Relaxed structures from a DFT study of Cu at the coincidence interface of Ru(0001) with N-terminated wurtzite AlN(000-1)

They can include metastable forms and reference structures, such as a clean host or a free molecule. Learned potentials proposed many of the starting structures, and made any amorphous part.

A periodic cell (Al36CuN36Ru83), relaxed in r2SCAN with the first 30 atoms held:
156
Lattice="8.1129 4.684 0 -8.1129 4.684 0 0 0 25.2926" pbc="T T T"
N 0.906 1.561 21.113
N -1.788 3.129 21.113
N 3.62 3.129 21.113
N -4.504 4.696 21.113
N 0.905 4.696 21.113
N 6.314 4.696 21.113
N -1.799 6.245 21.113
N 3.61 6.245 21.113
N 0.916 7.813 21.113
Al -2.707 1.585 21.735
Al 2.702 1.585 21.735
Al -5.381 3.128 21.735
Al 0.028 3.128 21.735
Al -2.707 4.673 21.735
Al 2.701 4.673 21.735
Al -0.002 6.269 21.735
Al -2.676 7.812 21.735
Al -0.003 9.357 21.735
Ru 0.454 0.797 24.233
Ru -3.598 3.129 24.205
Ru -0.901 3.12 24.233
Ru 1.81 3.129 24.205
Ru 4.508 3.12 24.233
Ru -4.94 5.469 24.233
Ru -2.25 5.481 24.233
Ru 0.469 5.469 24.233
Ru 3.159 5.481 24.233
Ru 5.878 5.469 24.233
Ru -0.894 7.813 24.205
Ru 1.803 7.804 24.233
Ru -0.893 1.567 1.024
Ru 1.834 1.573 1.013
Ru -4.958 3.887 1.018
Ru -2.261 3.928 1.018
Ru 0.452 3.887 1.014
Ru 3.147 3.926 1.014
Ru 5.86 3.889 1.018
Ru -3.597 6.252 1.024
Ru -0.872 6.256 1.017
Ru 1.812 6.251 1.024
Ru 4.539 6.256 1.018
Ru 0.444 8.611 1.018
Ru 0.466 0.795 3.132
Ru -3.597 3.13 3.138
Ru -0.899 3.13 3.132
Ru 4.507 3.13 3.131
Ru -4.947 5.465 3.132
Ru -2.24 5.478 3.136
Ru 0.462 5.463 3.131
Ru 3.169 5.476 3.133
Ru 5.872 5.465 3.136
Ru -0.892 7.813 3.139
Ru 1.804 7.812 3.136
Ru 1.812 3.129 3.154
Ru -0.892 1.567 5.287
Ru 1.812 1.564 5.279
Ru -4.95 3.907 5.277
Ru -2.248 3.91 5.277
Ru 0.455 3.911 5.278
Ru 3.165 3.911 5.278
Ru 5.868 3.911 5.276
Ru -3.598 6.252 5.288
Ru -0.895 6.252 5.277
Ru 1.811 6.25 5.287
Ru 4.517 6.253 5.277
Ru 0.459 8.591 5.277
Ru 0.452 0.779 7.418
Ru -3.597 3.13 7.433
Ru -0.889 3.128 7.421
Ru 1.812 3.129 7.426
Ru 4.526 3.125 7.417
Ru -4.949 5.475 7.42
Ru -2.252 5.468 7.435
Ru 0.459 5.482 7.416
Ru 3.162 5.468 7.421
Ru 5.87 5.479 7.435
Ru -0.893 7.813 7.434
Ru 1.819 7.808 7.434
Ru 1.786 1.573 9.518
Ru -4.945 3.934 9.548
Ru -2.227 3.894 9.549
Ru 0.478 3.931 9.517
Ru 3.173 3.884 9.518
Ru 5.876 3.941 9.548
Ru -0.922 6.242 9.549
Ru 4.494 6.244 9.548
Ru 0.483 8.571 9.549
Ru -0.88 1.576 9.568
Ru 1.814 6.237 9.569
Ru -3.609 6.257 9.569
Ru 0.386 0.659 11.617
Ru -3.598 3.131 11.558
Ru -0.732 3.131 11.612
Cu 1.812 3.13 11.604
Ru 4.665 3.13 11.616
Ru -2.321 5.35 11.615
Ru 3.086 5.332 11.613
Ru -5.031 5.61 11.614
Ru 0.386 5.599 11.618
Ru 5.801 5.6 11.616
Ru -0.893 7.814 11.554
Ru 1.956 7.808 11.614
N 0.012 0.023 13.684
N -2.685 1.553 13.681
N -0.02 3.125 13.686
N 5.396 3.124 13.686
N -2.694 4.708 13.68
N 2.721 4.713 13.685
N -5.388 6.229 13.685
N 0.018 6.236 13.685
N 2.692 7.806 13.681
Al 0.914 1.578 14.232
Al -1.802 3.13 14.238
Al 3.598 3.128 14.231
Al -4.5 4.683 14.238
Al 0.914 4.677 14.231
Al 6.318 4.683 14.24
Al -1.793 6.255 14.24
Al 3.616 6.254 14.239
Al 0.902 7.812 14.239
N 0.911 1.571 16.142
N -1.804 3.129 16.145
N 3.606 3.128 16.141
N -4.498 4.682 16.146
N 0.911 4.684 16.142
N 6.319 4.684 16.145
N -1.793 6.255 16.145
N 3.617 6.256 16.146
N 0.903 7.812 16.144
Al 0.008 0.008 16.722
Al -2.697 1.566 16.725
Al 2.712 1.565 16.72
Al -5.404 3.127 16.725
Al 0.004 3.128 16.72
Al 5.412 3.128 16.722
Al -2.698 4.69 16.725
Al 2.712 4.691 16.72
Al 0.009 6.248 16.722
N 0.007 0.005 18.626
N -2.697 1.567 18.627
N 2.711 1.568 18.625
N -5.401 3.128 18.627
N 0.008 3.128 18.625
N 5.416 3.128 18.626
N -2.698 4.689 18.627
N 2.711 4.689 18.625
N 0.007 6.251 18.625
Al 0.907 1.565 19.206
Al -1.793 3.128 19.207
Al 3.615 3.128 19.206
Al -4.502 4.692 19.207
Al 0.907 4.692 19.206
Al 6.316 4.692 19.207
Al -1.797 6.249 19.207
Al 3.611 6.248 19.207
Al 0.911 7.812 19.207

A periodic cell (Al36CuN36Ru83), relaxed in r2SCAN with the first 30 atoms held:
156
Lattice="8.1129 4.684 0 -8.1129 4.684 0 0 0 25.2926" pbc="T T T"
N 0.906 1.561 21.113
N -1.788 3.129 21.113
N 3.62 3.129 21.113
N -4.504 4.696 21.113
N 0.905 4.696 21.113
N 6.314 4.696 21.113
N -1.799 6.245 21.113
N 3.61 6.245 21.113
N 0.916 7.813 21.113
Al -2.707 1.585 21.735
Al 2.702 1.585 21.735
Al -5.381 3.128 21.735
Al 0.028 3.128 21.735
Al -2.707 4.673 21.735
Al 2.701 4.673 21.735
Al -0.002 6.269 21.735
Al -2.676 7.812 21.735
Al -0.003 9.357 21.735
Ru 0.454 0.797 24.233
Ru -3.598 3.129 24.205
Ru -0.901 3.12 24.233
Ru 1.81 3.129 24.205
Ru 4.508 3.12 24.233
Ru -4.94 5.469 24.233
Ru -2.25 5.481 24.233
Ru 0.469 5.469 24.233
Ru 3.159 5.481 24.233
Ru 5.878 5.469 24.233
Ru -0.894 7.813 24.205
Ru 1.803 7.804 24.233
Ru -0.886 1.573 1.018
Ru 1.836 1.577 1.015
Ru -4.953 3.894 1.021
Ru -2.256 3.934 1.019
Ru 0.456 3.895 1.021
Ru 3.155 3.933 1.018
Ru 5.865 3.895 1.02
Ru -3.592 6.258 1.022
Ru -0.866 6.261 1.019
Ru 1.816 6.256 1.022
Ru 4.542 6.262 1.018
Ru 0.45 8.618 1.015
Ru -3.589 3.142 3.141
Ru -0.89 3.141 3.134
Ru 1.821 3.14 3.136
Ru 4.52 3.143 3.139
Ru -4.938 5.475 3.134
Ru -2.229 5.489 3.137
Ru 0.472 5.473 3.137
Ru 3.18 5.489 3.136
Ru 5.881 5.474 3.133
Ru -0.883 7.827 3.136
Ru 1.814 7.826 3.133
Ru 0.475 0.805 3.153
Ru -0.879 1.586 5.277
Ru 1.825 1.585 5.282
Ru -4.935 3.929 5.297
Ru -2.231 3.93 5.281
Ru 0.474 3.928 5.294
Ru 3.179 3.929 5.281
Ru 5.885 3.931 5.294
Ru -3.581 6.269 5.277
Ru -0.879 6.267 5.278
Ru 1.829 6.268 5.274
Ru 4.53 6.269 5.281
Ru 0.474 8.61 5.28
Ru 0.471 0.802 7.44
Ru -0.866 3.149 7.421
Ru -3.58 3.153 7.438
Ru 1.833 3.152 7.421
Ru 4.551 3.155 7.434
Ru -4.929 5.505 7.42
Ru -2.228 5.494 7.428
Ru 0.483 5.506 7.433
Ru 3.179 5.492 7.431
Ru 5.887 5.503 7.423
Ru -0.872 7.84 7.422
Ru 1.84 7.836 7.417
Ru 1.794 1.579 9.543
Ru -2.195 3.927 9.538
Ru 3.215 3.919 9.539
Ru 0.491 3.961 9.545
Ru -0.889 6.28 9.549
Ru -0.857 1.593 9.56
Ru -4.928 3.975 9.559
Ru 5.919 3.979 9.563
Ru -3.564 6.29 9.557
Ru 1.842 6.283 9.56
Ru 4.514 6.275 9.559
Ru 0.51 8.611 9.551
Ru -3.543 3.196 11.564
Ru -0.727 3.164 11.613
Ru 1.841 3.152 11.555
Ru 4.699 3.17 11.62
Ru -2.28 5.396 11.59
Ru 3.107 5.361 11.601
Ru -4.985 5.632 11.598
Ru 0.425 5.64 11.614
Ru 5.796 5.626 11.628
Ru 1.995 7.805 11.633
Ru -0.85 7.851 11.589
Cu 0.412 0.691 11.727
N -0.03 9.336 13.65
N -0.042 3.092 13.68
N -2.725 4.668 13.653
N 2.688 4.678 13.671
N -5.425 6.21 13.667
N -0.008 6.204 13.685
N 5.405 6.205 13.697
N -2.748 7.774 13.69
N 2.661 7.778 13.695
Al 0.873 1.528 14.215
Al -1.828 3.098 14.235
Al 3.573 3.099 14.232
Al 0.883 4.65 14.232
Al 6.288 4.647 14.239
Al -4.531 4.658 14.225
Al -1.822 6.22 14.232
Al 3.591 6.227 14.237
Al 0.872 7.778 14.237
N 0.887 1.542 16.127
N -1.823 3.109 16.141
N 3.584 3.107 16.139
N -4.518 4.664 16.134
N 0.892 4.66 16.139
N 6.299 4.66 16.144
N -1.814 6.229 16.137
N 3.596 6.232 16.142
N 0.881 7.79 16.143
Al -0.014 3.104 16.716
Al -2.718 4.67 16.723
Al 2.693 4.67 16.723
Al -5.423 6.227 16.716
Al -0.011 6.226 16.72
Al 5.398 6.228 16.721
Al -2.72 7.789 16.72
Al 2.69 7.792 16.719
Al -0.013 9.352 16.724
N -0.002 3.114 18.621
N -2.709 4.677 18.624
N 2.7 4.677 18.625
N -5.415 6.239 18.62
N -0.005 6.239 18.623
N 5.405 6.239 18.624
N -2.708 7.799 18.623
N 2.702 7.801 18.622
N -0.004 9.361 18.625
Al 0.897 1.553 19.208
Al -1.802 3.117 19.207
Al 3.605 3.117 19.207
Al -4.512 4.681 19.207
Al 0.897 4.68 19.207
Al 6.305 4.681 19.207
Al -1.807 6.237 19.208
Al 3.602 6.238 19.207
Al 0.902 7.801 19.207

A periodic cell (Al36CuN36Ru83), relaxed in r2SCAN with the first 30 atoms held:
156
Lattice="8.1129 4.684 0 -8.1129 4.684 0 0 0 25.2926" pbc="T T T"
N 0.906 1.561 21.113
N -1.788 3.129 21.113
N 3.62 3.129 21.113
N -4.504 4.696 21.113
N 0.905 4.696 21.113
N 6.314 4.696 21.113
N -1.799 6.245 21.113
N 3.61 6.245 21.113
N 0.916 7.813 21.113
Al -2.707 1.585 21.735
Al 2.702 1.585 21.735
Al -5.381 3.128 21.735
Al 0.028 3.128 21.735
Al -2.707 4.673 21.735
Al 2.701 4.673 21.735
Al -0.002 6.269 21.735
Al -2.676 7.812 21.735
Al -0.003 9.357 21.735
Ru 0.454 0.797 24.233
Ru -3.598 3.129 24.205
Ru -0.901 3.12 24.233
Ru 1.81 3.129 24.205
Ru 4.508 3.12 24.233
Ru -4.94 5.469 24.233
Ru -2.25 5.481 24.233
Ru 0.469 5.469 24.233
Ru 3.159 5.481 24.233
Ru 5.878 5.469 24.233
Ru -0.894 7.813 24.205
Ru 1.803 7.804 24.233
Ru -0.891 1.567 1.018
Ru 1.836 1.57 1.019
Ru -4.956 3.889 1.015
Ru -2.259 3.926 1.021
Ru 0.452 3.888 1.015
Ru 3.15 3.927 1.02
Ru 5.861 3.889 1.019
Ru -3.596 6.249 1.018
Ru -0.87 6.255 1.014
Ru 1.812 6.25 1.023
Ru 4.539 6.256 1.014
Ru 0.446 8.61 1.019
Ru 0.468 0.793 3.134
Ru -3.595 3.127 3.138
Ru -0.896 3.128 3.135
Ru 1.814 3.129 3.137
Ru 4.511 3.128 3.135
Ru -4.942 5.463 3.141
Ru -2.235 5.477 3.136
Ru 0.462 5.462 3.141
Ru 3.173 5.476 3.134
Ru 5.874 5.465 3.14
Ru -0.891 7.811 3.137
Ru 1.807 7.813 3.134
Ru -0.884 1.563 5.274
Ru 1.816 1.566 5.285
Ru -4.951 3.907 5.281
Ru -2.241 3.908 5.293
Ru 0.467 3.907 5.281
Ru 3.167 3.907 5.279
Ru 5.873 3.911 5.283
Ru 1.816 6.248 5.275
Ru 4.517 6.245 5.28
Ru -3.592 6.255 5.277
Ru -0.888 6.255 5.282
Ru 0.462 8.592 5.277
Ru 0.46 0.779 7.428
Ru -3.589 3.133 7.383
Ru -0.887 3.13 7.385
Ru 1.818 3.129 7.431
Ru 4.529 3.126 7.428
Ru -4.941 5.482 7.429
Ru -2.245 5.453 7.39
Ru 0.468 5.479 7.434
Ru 3.161 5.461 7.427
Ru 5.878 5.481 7.431
Ru -0.887 7.817 7.427
Ru 1.817 7.807 7.423
Ru 1.786 1.556 9.548
Ru -4.935 3.942 9.536
Cu -2.21 3.87 9.505
Ru 5.88 3.936 9.548
Ru -0.91 6.23 9.542
Ru 4.502 6.241 9.543
Ru -0.883 1.572 9.574
Ru 0.466 3.945 9.552
Ru 3.196 3.882 9.55
Ru -3.577 6.234 9.566
Ru 1.829 6.256 9.57
Ru 0.491 8.568 9.551
Ru -3.569 3.118 11.515
Ru 0.386 0.652 11.619
Ru 1.814 3.124 11.556
Ru 4.678 3.111 11.617
Ru -2.307 5.283 11.611
Ru 3.101 5.335 11.62
Ru -5.017 5.602 11.611
Ru 0.4 5.609 11.614
Ru 5.801 5.588 11.615
Ru -0.885 7.801 11.557
Ru 1.985 7.817 11.622
Ru -0.757 3.154 11.651
N 0.004 0.026 13.687
N -2.691 1.556 13.68
N -0.018 3.12 13.672
N 5.39 3.13 13.684
N -2.703 4.707 13.713
N 2.711 4.714 13.682
N -5.395 6.243 13.684
N 0.009 6.241 13.681
N 2.676 7.814 13.697
Al 0.909 1.57 14.238
Al -1.816 3.13 14.245
Al 3.601 3.134 14.236
Al -4.508 4.686 14.241
Al 0.903 4.689 14.23
Al 6.311 4.687 14.239
Al -1.805 6.255 14.229
Al 3.61 6.266 14.235
Al 0.89 7.816 14.241
N 0.907 1.574 16.143
N -1.803 3.128 16.147
N 3.602 3.132 16.143
N -4.506 4.687 16.148
N 0.904 4.684 16.138
N 6.314 4.687 16.145
N -1.797 6.26 16.142
N 3.611 6.258 16.143
N 0.895 7.815 16.147
Al 0.002 0.009 16.725
Al -2.702 1.566 16.726
Al 2.708 1.568 16.724
Al -5.41 3.13 16.724
Al 0.002 3.13 16.727
Al 5.409 3.13 16.723
Al -2.701 4.696 16.719
Al 2.707 4.694 16.721
Al 0.001 6.251 16.722
N 0.004 0.007 18.627
N -2.7 1.569 18.627
N 2.708 1.57 18.626
N -5.404 3.129 18.627
N 0.006 3.13 18.627
N 5.414 3.13 18.626
N -2.7 4.69 18.624
N 2.708 4.691 18.624
N 0.004 6.252 18.625
Al 0.905 1.566 19.209
Al -1.796 3.13 19.207
Al 3.613 3.13 19.208
Al -4.504 4.693 19.207
Al 0.905 4.694 19.208
Al 6.313 4.693 19.208
Al -1.8 6.249 19.207
Al 3.609 6.25 19.208
Al 0.909 7.813 19.207

A periodic cell (Al36CuN36Ru83), relaxed in r2SCAN with the first 30 atoms held:
156
Lattice="8.1129 4.684 0 -8.1129 4.684 0 0 0 25.2926" pbc="T T T"
N 0.906 1.561 21.113
N -1.788 3.129 21.113
N 3.62 3.129 21.113
N -4.504 4.696 21.113
N 0.905 4.696 21.113
N 6.314 4.696 21.113
N -1.799 6.245 21.113
N 3.61 6.245 21.113
N 0.916 7.813 21.113
Al -2.707 1.585 21.735
Al 2.702 1.585 21.735
Al -5.381 3.128 21.735
Al 0.028 3.128 21.735
Al -2.707 4.673 21.735
Al 2.701 4.673 21.735
Al -0.002 6.269 21.735
Al -2.676 7.812 21.735
Al -0.003 9.357 21.735
Ru 0.454 0.797 24.233
Ru -3.598 3.129 24.205
Ru -0.901 3.12 24.233
Ru 1.81 3.129 24.205
Ru 4.508 3.12 24.233
Ru -4.94 5.469 24.233
Ru -2.25 5.481 24.233
Ru 0.469 5.469 24.233
Ru 3.159 5.481 24.233
Ru 5.878 5.469 24.233
Ru -0.894 7.813 24.205
Ru 1.803 7.804 24.233
Ru -0.893 1.568 1.024
Ru 1.833 1.573 1.014
Ru -4.957 3.888 1.019
Ru -2.26 3.928 1.014
Ru 0.45 3.888 1.014
Ru 3.147 3.928 1.02
Ru 5.86 3.889 1.015
Ru -3.597 6.252 1.023
Ru -0.871 6.258 1.018
Ru 1.812 6.251 1.024
Ru 4.539 6.257 1.014
Ru 0.443 8.613 1.014
Ru 0.468 0.794 3.136
Ru -3.595 3.13 3.143
Ru -0.901 3.133 3.135
Ru 1.81 3.13 3.143
Ru 4.509 3.132 3.133
Ru -4.948 5.465 3.133
Ru -2.238 5.478 3.133
Ru 0.462 5.463 3.135
Ru 3.171 5.48 3.135
Ru 5.869 5.464 3.136
Ru -0.892 7.817 3.143
Ru 1.803 7.816 3.135
Ru -0.892 1.568 5.289
Ru 1.815 1.567 5.281
Ru -4.949 3.911 5.284
Ru -2.246 3.915 5.281
Ru 0.46 3.916 5.281
Ru 3.163 3.911 5.284
Ru 5.864 3.909 5.28
Ru -3.597 6.253 5.271
Ru -0.893 6.254 5.285
Ru 1.811 6.252 5.276
Ru 4.511 6.252 5.282
Ru 0.463 8.592 5.281
Ru 0.448 0.792 7.388
Ru -3.598 3.129 7.434
Ru -0.889 3.119 7.387
Ru 1.81 3.132 7.434
Ru 4.519 3.123 7.423
Ru -4.943 5.479 7.423
Ru -2.253 5.474 7.423
Ru 0.462 5.482 7.429
Ru 3.156 5.471 7.43
Ru 5.877 5.482 7.387
Ru -0.891 7.815 7.433
Ru 1.818 7.809 7.429
Cu -0.891 1.569 9.518
Ru 1.778 1.564 9.544
Ru -4.95 3.948 9.545
Ru -2.222 3.885 9.543
Ru 3.195 3.896 9.546
Ru 5.88 3.946 9.542
Ru -0.922 6.236 9.546
Ru 0.458 3.928 9.551
Ru 4.503 6.246 9.553
Ru -3.596 6.254 9.567
Ru 1.812 6.254 9.567
Ru 0.474 8.589 9.553
Ru 0.305 0.67 11.633
Ru -3.616 3.147 11.554
Ru -0.713 3.056 11.63
Ru 1.832 3.145 11.554
Ru 4.678 3.13 11.612
Ru -2.325 5.335 11.614
Ru 3.092 5.356 11.612
Ru -5.028 5.614 11.614
Ru 0.393 5.595 11.613
Ru 5.843 5.667 11.634
Ru -0.894 7.794 11.554
Ru 1.951 7.813 11.611
N 0.021 0.023 13.691
N -0.014 3.129 13.692
N 5.399 3.12 13.684
N -2.693 4.707 13.683
N 2.714 4.703 13.679
N -5.385 6.237 13.685
N 0.021 6.24 13.68
N 5.427 6.228 13.693
N 2.698 7.805 13.679
Al 0.92 1.574 14.236
Al -1.806 3.131 14.235
Al 3.61 3.128 14.235
Al -4.498 4.683 14.236
Al 0.91 4.686 14.237
Al 6.321 4.676 14.236
Al -1.791 6.253 14.236
Al 3.615 6.251 14.237
Al 0.908 7.811 14.237
N 0.914 1.573 16.143
N -1.803 3.127 16.142
N 3.609 3.129 16.142
N -4.498 4.683 16.143
N 0.911 4.685 16.143
N 6.322 4.681 16.143
N -1.791 6.253 16.143
N 3.617 6.253 16.143
N 0.906 7.812 16.143
Al 0.01 0.007 16.722
Al -2.695 1.563 16.722
Al -5.402 3.127 16.724
Al 0.005 3.128 16.722
Al 5.415 3.126 16.723
Al -2.696 4.69 16.723
Al 2.712 4.69 16.724
Al -5.399 6.249 16.723
Al 0.009 6.249 16.724
N 0.008 0.005 18.625
N -2.697 1.567 18.625
N 2.712 1.567 18.625
N -5.4 3.127 18.626
N 0.008 3.128 18.625
N 5.417 3.127 18.625
N -2.697 4.689 18.626
N 2.711 4.688 18.626
N 0.008 6.252 18.626
Al 0.908 1.565 19.207
Al -1.793 3.128 19.208
Al 3.616 3.128 19.208
Al -4.501 4.692 19.208
Al 0.907 4.692 19.208
Al 6.317 4.691 19.208
Al -1.796 6.248 19.208
Al 3.612 6.248 19.208
Al 0.912 7.812 19.208

A slab (Al36CuN36Ru84, net moment 4.8 μB), relaxed in r2SCAN with the first 30 atoms held:
157
Lattice="8.1129 4.684 0 -8.1129 4.684 0 0 0 36.14" pbc="T T F"
N 0.907 1.561 13.848
N -1.787 3.129 13.848
N 3.621 3.129 13.848
N -4.502 4.696 13.848
N 0.906 4.696 13.848
N 6.315 4.696 13.848
N -1.798 6.245 13.848
N 3.611 6.245 13.848
N 0.917 7.813 13.848
Al -2.706 1.585 14.47
Al 2.703 1.585 14.47
Al -5.38 3.128 14.47
Al 0.029 3.128 14.47
Al -2.706 4.672 14.47
Al 2.702 4.672 14.47
Al -0.001 6.269 14.47
Al -2.675 7.812 14.47
Al -0.002 9.356 14.47
Ru -3.597 3.128 16.94
Ru 1.811 3.128 16.94
Ru -0.893 7.812 16.94
Ru 0.455 0.797 16.967
Ru -0.9 3.12 16.967
Ru 4.509 3.12 16.967
Ru -4.939 5.469 16.967
Ru -2.249 5.481 16.967
Ru 0.47 5.468 16.967
Ru 3.16 5.481 16.967
Ru 5.879 5.468 16.967
Ru 1.804 7.804 16.967
Cu -6.207 4.69 5.285
N -8.055 4.69 6.444
N -5.445 3.209 6.46
N 2.701 4.69 6.502
N -5.445 6.17 6.46
N -2.708 1.572 6.614
N 5.406 3.124 6.614
N -2.699 4.69 6.561
N 0 3.127 6.68
N 0 6.253 6.68
Al 3.53 3.111 6.866
Al 6.391 4.69 6.928
Al 3.53 6.269 6.866
Al -1.836 3.187 7.001
Al -4.436 4.69 7.044
Al 0.969 4.69 6.987
Al -1.836 6.192 7.001
Al 0.905 1.541 7.053
Al 0.905 7.839 7.053
N -1.784 3.114 8.939
N 3.617 3.104 8.864
N 0.895 4.69 8.93
N 6.319 4.69 8.88
N -1.785 6.266 8.939
N 3.616 6.276 8.864
N 0.906 1.569 8.959
N -4.5 4.69 8.965
N 0.907 7.811 8.959
Al -2.708 1.563 9.441
Al 5.406 3.133 9.441
Al -2.693 4.689 9.447
Al 2.729 4.689 9.381
Al 0 0.005 9.474
Al -5.392 3.13 9.466
Al 0.008 3.129 9.485
Al -5.393 6.251 9.466
Al 0.007 6.252 9.485
N 2.717 4.688 11.341
N 0 0.004 11.387
N -2.7 1.564 11.368
N 2.713 1.574 11.387
N -5.397 3.124 11.387
N 0.011 3.13 11.395
N 5.416 3.133 11.368
N -2.69 4.688 11.378
N 0.008 6.252 11.395
Al 0.91 1.565 11.93
Al -1.793 3.127 11.926
Al 3.616 3.135 11.922
Al -4.496 4.693 11.921
Al 0.918 4.693 11.923
Al 6.311 4.693 11.931
Al -1.799 6.25 11.926
Al 3.611 6.242 11.922
Al 0.914 7.812 11.93
Ru -0.892 1.567 19.045
Ru 1.835 1.571 19.042
Ru -4.957 3.888 19.042
Ru -2.259 3.928 19.042
Ru 0.452 3.888 19.043
Ru 3.149 3.928 19.042
Ru 5.861 3.888 19.043
Ru -3.596 6.251 19.045
Ru -0.87 6.255 19.042
Ru 1.812 6.251 19.045
Ru 4.539 6.255 19.042
Ru 0.445 8.612 19.042
Ru 0.465 0.794 21.161
Ru -3.597 3.128 21.162
Ru -0.903 3.129 21.161
Ru 1.812 3.128 21.162
Ru 4.506 3.129 21.161
Ru -4.946 5.462 21.161
Ru -2.239 5.478 21.161
Ru 0.463 5.462 21.161
Ru 3.17 5.478 21.161
Ru 5.871 5.462 21.161
Ru -0.893 7.812 21.162
Ru 1.802 7.813 21.161
Ru -0.893 1.566 23.307
Ru 1.813 1.567 23.308
Ru -4.951 3.907 23.307
Ru -2.247 3.91 23.308
Ru 0.458 3.907 23.307
Ru 3.162 3.91 23.308
Ru 5.867 3.907 23.307
Ru -3.598 6.25 23.307
Ru -0.892 6.251 23.308
Ru 1.811 6.25 23.307
Ru 4.517 6.251 23.308
Ru 0.458 8.594 23.308
Ru 0.459 0.785 25.447
Ru -3.597 3.129 25.447
Ru -0.891 3.128 25.447
Ru 1.811 3.128 25.447
Ru 4.517 3.128 25.447
Ru -4.95 5.471 25.447
Ru -2.246 5.469 25.447
Ru 0.459 5.471 25.447
Ru 3.163 5.469 25.447
Ru 5.867 5.471 25.447
Ru -0.893 7.812 25.447
Ru 1.813 7.812 25.447
Ru -0.891 1.569 27.58
Ru 1.814 1.568 27.581
Ru -4.947 3.91 27.581
Ru -2.243 3.91 27.581
Ru 0.462 3.91 27.581
Ru 3.166 3.911 27.581
Ru 5.87 3.91 27.581
Ru -3.595 6.252 27.58
Ru -0.89 6.252 27.581
Ru 1.814 6.253 27.58
Ru 4.518 6.252 27.581
Ru 0.462 8.595 27.581
Ru 0.463 0.788 29.626
Ru -3.595 3.13 29.626
Ru -0.891 3.13 29.626
Ru 1.814 3.13 29.626
Ru 4.518 3.13 29.626
Ru -4.946 5.471 29.626
Ru -2.241 5.472 29.626
Ru 0.462 5.471 29.626
Ru 3.167 5.472 29.626
Ru 5.871 5.471 29.626
Ru -0.89 7.814 29.626
Ru 1.814 7.814 29.626
